Relaxed crystal structures

NbMoO4 (Cmmm), relaxed in r2SCAN+U+rVV10:
{"group": "Cmmm", "cell": {"a": 6.722, "b": 6.794, "c": 3.123}, "sites": [["Nb", "2a", 0, 0, 0], ["Mo", "2c", 0.5, 0, 0.5], ["O", "4g", 0.2904, 0, 0], ["O", "4j", 0, 0.1873, 0.5]]}

Sr2NiMoO6 (I4/m), relaxed in r2SCAN+U+rVV10:
{"group": "I4/m", "cell": {"a": 5.521, "c": 7.924}, "sites": [["Sr", "4d", 0, 0.5, 0.25], ["Ni", "2a", 0, 0, 0], ["Mo", "2b", 0, 0, 0.5], ["O", "4e", 0, 0, 0.2585], ["O", "8h", 0.2221, 0.2946, 0]]}
